Relaxed surfaces of Ce4Ni3N7 (Immm)

Miller indices refer to the conventional cell with roughly a = 3.8 Å, b = 3.4 Å, c = 27.4 Å. A slab's termination, or an adsorbate's site, needn't be the most stable one. Unless it was free, the lattice is the bulk crystal's, which may come from another functional.

A (001) slab (4 Ce, 7 N and 3 Ni atoms), relaxed in r2SCAN+rVV10:
14
Lattice="3.3506 0 0 0 3.786 0 0 0 27.1492" pbc="T T F"
N 0 0 7.815
Ce 1.675 1.893 8.049
N 0 1.893 9.699
Ni 0 0 9.769
N 0 0 11.674
Ce 1.675 1.893 11.718
Ni 0 0 13.575
N 0 1.893 13.575
Ce 1.675 1.893 15.431
N 0 0 15.475
Ni 0 0 17.38
N 0 1.893 17.45
Ce 1.675 1.893 19.1
N 0 0 19.334

A (017) slab (20 Ce, 35 N and 15 Ni atoms), relaxed in r2SCAN+rVV10:
70
Lattice="3.786 0 0 -1.893 17.988 0 0 0 28.3628" pbc="T T F"
N 1.893 1.465 8.114
N 0 9.258 8.316
Ce 0 0.447 8.699
N 1.893 15.638 8.976
N 1.893 5.704 9.06
Ce 1.893 8.519 9.116
Ce 1.893 3.461 9.199
Ni 0 5.938 9.245
Ni 0 10.866 9.183
Ce 1.893 13.332 9.16
Ni 0 16 9.152
N 1.893 10.92 9.43
N 0 2.228 10.247
N 0 12.561 10.168
N 0 17.457 10.366
N 0 7.19 10.632
Ce 1.893 16.207 11.389
Ni 0 3.695 11.618
N 1.893 3.661 11.554
N 1.893 13.733 11.616
Ni 0 13.854 11.578
Ce 1.893 1.303 11.747
Ce 1.893 6.242 11.679
Ni 0 8.709 11.723
N 1.893 8.796 11.712
Ce 1.893 11.189 11.683
N 0 10.229 12.939
N 0 15.303 12.879
N 1.893 17.963 12.887
N 0 5.045 12.97
Ce 1.893 13.996 14
N 1.893 1.482 14.093
Ni 0 1.475 14.162
Ce 1.893 4.06 14.193
Ni 0 6.553 14.181
N 1.893 6.553 14.181
Ce 1.893 9.046 14.17
Ni 0 11.631 14.201
N 1.893 11.624 14.27
Ce 0 17.098 14.363
N 0 2.878 15.424
N 0 8.061 15.392
N 0 13.131 15.476
N 1.893 15.791 15.484
Ni 0 4.397 16.64
Ce 1.893 11.803 16.616
Ce 1.893 1.918 16.68
N 1.893 4.311 16.651
Ce 1.893 6.864 16.684
Ni 0 9.411 16.745
N 0 17.361 16.747
N 1.893 9.445 16.809
Ni 1.893 17.241 16.785
Ce 0 14.887 16.973
N 0 5.917 17.731
N 1.893 13.637 17.997
N 0 10.878 18.116
N 0 0.545 18.195
N 1.893 2.186 18.932
Ni 0 7.168 19.118
Ni 0 2.24 19.18
Ce 1.893 4.587 19.247
Ce 1.893 9.646 19.164
Ni 1.893 15.094 19.21
Ce 0 17.762 19.203
N 1.893 7.402 19.303
N 0 15.456 19.387
Ce 0 12.659 19.664
N 0 3.848 20.047
N 1.893 11.641 20.249

A (110) slab (20 Ce, 35 N and 15 Ni atoms), relaxed in r2SCAN+rVV10 with the first 17 atoms held:
70
Lattice="5.0557 0 0 -2.5279 13.6398 0 0 0 28.1255" pbc="T T F"
N 2.032 0 12.808
N 2.032 3.812 12.808
N -0.496 9.827 12.808
Ni 3.45 0 14.063
Ce 0.922 1.858 14.063
N 3.45 1.906 14.063
Ni 3.45 3.807 14.063
Ce 0.922 5.512 14.063
N 3.45 5.785 14.063
N 0.922 7.855 14.063
Ce 3.45 8.128 14.063
Ni 0.922 9.833 14.063
N 0.922 11.734 14.063
Ce -1.606 11.781 14.063
N 4.867 0 15.317
N -0.188 3.812 15.317
N 2.34 9.827 15.317
N 1.158 3.753 8.111
Ce 0.39 5.53 8.954
N -0.054 11.767 8.979
Ce 0.345 1.992 9.094
Ni 2.738 3.783 9.097
N 2.815 5.838 9.121
N 0.176 7.974 9.086
Ce 2.953 8.076 9.054
Ni 0.222 9.942 9.135
Ce 2.762 11.769 9.201
Ni 0.269 13.582 9.157
N 2.673 1.848 9.283
N 4.303 3.848 10.224
N 1.822 9.855 10.204
N 1.79 13.53 10.252
N 0.524 1.924 11.533
Ce 3.163 5.5 11.518
N 0.624 5.801 11.532
N 3.16 7.857 11.463
Ce 0.626 8.141 11.508
Ni 3.172 9.823 11.516
Ni 0.613 0.013 11.552
Ce 3.126 1.87 11.563
Ni 0.606 3.829 11.556
N -1.982 11.731 11.577
Ce 0.589 11.785 11.628
Ce 3.782 1.831 16.541
N 1.258 1.894 16.479
N -1.218 11.72 16.547
Ni -1.258 13.633 16.542
Ni 1.209 3.8 16.6
Ce 3.731 5.509 16.617
N 1.195 5.774 16.635
N -1.326 7.837 16.564
Ce 1.201 8.132 16.613
Ni -1.291 9.814 16.561
Ce 1.236 11.776 16.574
N 2.707 0.141 17.773
N 0.074 9.705 17.857
N 2.451 3.867 17.983
N 1.547 11.743 18.802
Ni 4.037 3.728 18.95
Ni 4.209 0.022 19.013
N 4.273 1.951 19.011
N -0.903 5.681 19.032
N 1.543 7.795 19.016
Ni 1.6 9.843 19.033
Ce 1.563 1.712 19.067
Ce 1.402 5.578 19.092
Ce -1.053 11.724 19.105
Ce -1.085 8.127 19.192
N -1.785 13.617 19.949
N 3.159 9.865 20.014

A (112) slab (20 Ce, 35 N and 15 Ni atoms), relaxed in r2SCAN+rVV10 with the first 25 atoms held:
70
Lattice="5.0557 0 0 -0.3073 13.8686 0 0 0 27.61" pbc="T T F"
Ni 2.528 13.415 11.728
Ce 0.307 1.374 12.064
N 2.835 1.42 12.073
N 3.945 9.438 12.272
Ni 2.835 3.29 12.417
Ce 0.307 4.967 12.725
N 2.835 5.235 12.775
N 3.945 13.188 12.962
N 0.307 7.272 13.149
Ce 2.835 7.54 13.199
Ni 0.307 9.217 13.507
N 4.253 3.068 13.652
N 0.307 11.086 13.851
Ce 2.835 11.133 13.86
Ni 0.307 12.961 14.196
Ce 3.142 0.92 14.532
N 0.615 0.966 14.541
N 1.725 8.984 14.74
Ni 0.615 2.836 14.885
Ce 3.142 4.513 15.193
N 0.615 4.781 15.242
N 1.725 12.734 15.43
N 3.142 6.818 15.617
Ce 0.615 7.086 15.666
Ni 3.142 8.763 15.975
Ce 4.818 5.877 7.892
N 2.051 6.355 8.005
N 4.653 8.149 8.28
Ce 2.298 8.445 8.272
N 3.328 0.199 8.39
N 3.676 4.053 8.75
Ni 4.704 10.114 8.673
N 4.519 11.901 8.997
Ce 2.207 12.152 8.974
Ni 4.614 13.83 9.304
Ce 2.642 1.856 9.55
N 1.19 9.873 9.761
N -0.023 1.811 9.857
Ni -0.017 3.711 9.94
Ce 2.508 5.42 10.193
N 0.005 5.689 10.228
N 1.091 13.534 10.48
N 2.535 7.756 10.645
Ce 0.006 8.026 10.714
Ni 2.537 9.68 11.03
N 1.44 3.592 11.198
N 2.516 11.543 11.447
Ce -0.017 11.593 11.397
N 2.015 2.612 16.148
N 3.227 10.625 16.342
Ce 0.619 10.661 16.314
Ni 3.137 12.493 16.68
Ce 0.926 0.486 16.883
N 3.444 0.516 17.051
N 4.513 8.502 17.249
Ni 3.464 2.425 17.404
N 3.461 4.337 17.611
Ce 0.84 4.095 17.699
N 0.951 6.375 17.974
N 4.499 12.411 17.989
Ce 3.371 6.595 18.196
Ni 1.018 8.326 18.373
N 4.999 2.155 18.524
N 1.058 10.23 18.551
Ce 3.407 10.081 18.73
Ni 0.919 12.018 19.069
Ce 3.797 0.07 19.323
N 2.596 8.197 19.361
Ni 1.094 1.367 19.638
N 1.355 13.584 19.791

A (110) slab (40 Ce, 70 N and 30 Ni atoms), relaxed in r2SCAN+rVV10:
140
Lattice="10.1114 0 0 -2.5279 13.6398 0 0 0 28.1255" pbc="T T F"
N 1.205 3.793 8.138
N -1.324 9.879 8.124
N 1.179 0.008 8.206
N 7.538 1.838 8.973
Ce 0.448 1.876 9.019
Ce 0.357 5.494 8.973
Ce 5.526 5.612 8.999
Ce 2.956 8.028 9.011
Ce 7.993 8.165 8.965
Ce -2.085 11.779 9.016
N 5.004 11.769 8.984
Ni 2.774 0.006 9.112
Ni 7.823 3.649 9.134
Ni 2.803 3.842 9.079
N 7.781 5.66 9.066
N 2.857 5.827 9.115
N 0.291 7.844 9.133
N 5.296 7.921 9.066
Ni 0.269 9.82 9.076
Ni 5.294 9.949 9.132
Ni 5.3 13.633 9.148
Ce 5.269 1.89 9.169
Ce 2.747 11.748 9.172
N 2.821 1.932 9.365
N 0.294 11.731 9.361
N 4.408 0.006 10.126
N 4.447 3.916 10.063
N 1.897 9.731 10.09
N 6.774 9.896 10.339
N 9.289 3.737 10.354
N 9.173 0.003 10.451
Ni 5.677 0 11.544
N 5.56 1.923 11.53
Ce 8.226 1.854 11.544
Ni 5.695 3.83 11.5
Ce 3.177 5.504 11.511
Ce 8.216 5.503 11.501
N 0.629 5.782 11.521
N 5.697 5.805 11.476
N 3.166 7.832 11.491
N 8.212 7.863 11.508
Ce 0.628 8.116 11.499
Ce 5.705 8.156 11.517
Ni 3.162 9.808 11.511
N 3.029 11.717 11.527
Ce 5.698 11.783 11.54
Ni 0.568 0 11.595
N 0.635 1.906 11.619
Ce 3.08 1.859 11.628
Ni 0.604 3.819 11.572
Ni 8.193 9.825 11.565
N -1.897 11.736 11.617
Ce 0.553 11.776 11.624
N 2.05 3.85 12.811
N 7.074 3.832 12.8
N -0.481 9.79 12.812
N 4.547 9.826 12.806
N 4.539 13.629 12.816
N 2.004 -0.001 12.85
Ce 5.992 1.865 14.041
Ce 3.465 11.776 14.04
Ni 3.45 0 14.063
Ni 8.505 0 14.063
Ce 0.906 1.864 14.085
N 3.447 1.916 14.063
N 8.496 1.912 14.054
Ni 3.451 3.831 14.064
Ni 8.505 3.813 14.059
Ce 0.918 5.519 14.061
Ce 5.982 5.519 14.064
N 3.453 5.798 14.056
N 8.504 5.793 14.066
N 0.919 7.842 14.07
N 5.979 7.847 14.06
Ce 3.454 8.121 14.064
Ce 8.501 8.121 14.061
Ni 0.921 9.808 14.061
Ni 5.978 9.827 14.067
N 0.924 11.723 14.062
N 5.987 11.727 14.072
Ce -1.621 11.775 14.084
N 4.895 0.001 15.275
N 9.944 0.011 15.309
N -0.175 3.814 15.319
N 4.853 3.85 15.313
N 2.322 9.79 15.315
N 7.409 9.808 15.325
Ni 6.332 0 16.531
Ce 3.819 1.863 16.501
N 6.268 1.903 16.508
N 3.736 11.734 16.507
Ce 1.292 11.781 16.497
Ni 1.223 0 16.582
N 1.343 1.923 16.599
Ce 8.785 1.857 16.585
Ni 1.21 3.832 16.614
Ni 6.29 3.814 16.561
Ce 3.744 5.524 16.627
Ce 8.778 5.484 16.609
N 1.206 5.808 16.635
N 6.271 5.777 16.618
N -1.325 7.835 16.649
N 3.743 7.857 16.604
Ce 1.195 8.136 16.614
Ce 6.267 8.137 16.625
Ni -1.324 9.81 16.626
Ni 3.768 9.821 16.553
N -1.188 11.717 16.595
Ce 6.257 11.785 16.582
N 5.31 13.637 17.674
N 7.709 3.743 17.787
N 5.194 9.903 17.771
N 2.475 3.909 18.036
N -0.037 13.634 18
N -0.075 9.724 18.063
N 4.078 1.909 18.764
N 1.551 11.707 18.761
Ni 9.183 0.006 18.978
Ce 1.625 1.892 18.953
Ni 9.189 3.691 18.994
Ni 4.102 3.82 19.049
N 4.08 5.796 18.993
N 1.515 7.812 19.011
Ni 1.569 9.798 19.047
Ni 6.66 9.991 18.992
Ce -0.897 11.75 18.956
Ni 1.597 13.634 19.013
Ce 6.457 1.861 19.109
N 9.479 1.871 19.142
Ce 1.415 5.611 19.115
N -0.925 5.719 19.06
Ce -1.154 8.028 19.126
N 6.702 7.98 19.06
Ce 3.924 11.764 19.107
Ce 6.49 5.474 19.161
Ce 4.015 8.145 19.153
N 6.945 11.802 19.153
N 3.193 13.632 19.92
N 5.696 3.761 20.002
N 3.167 9.847 19.987
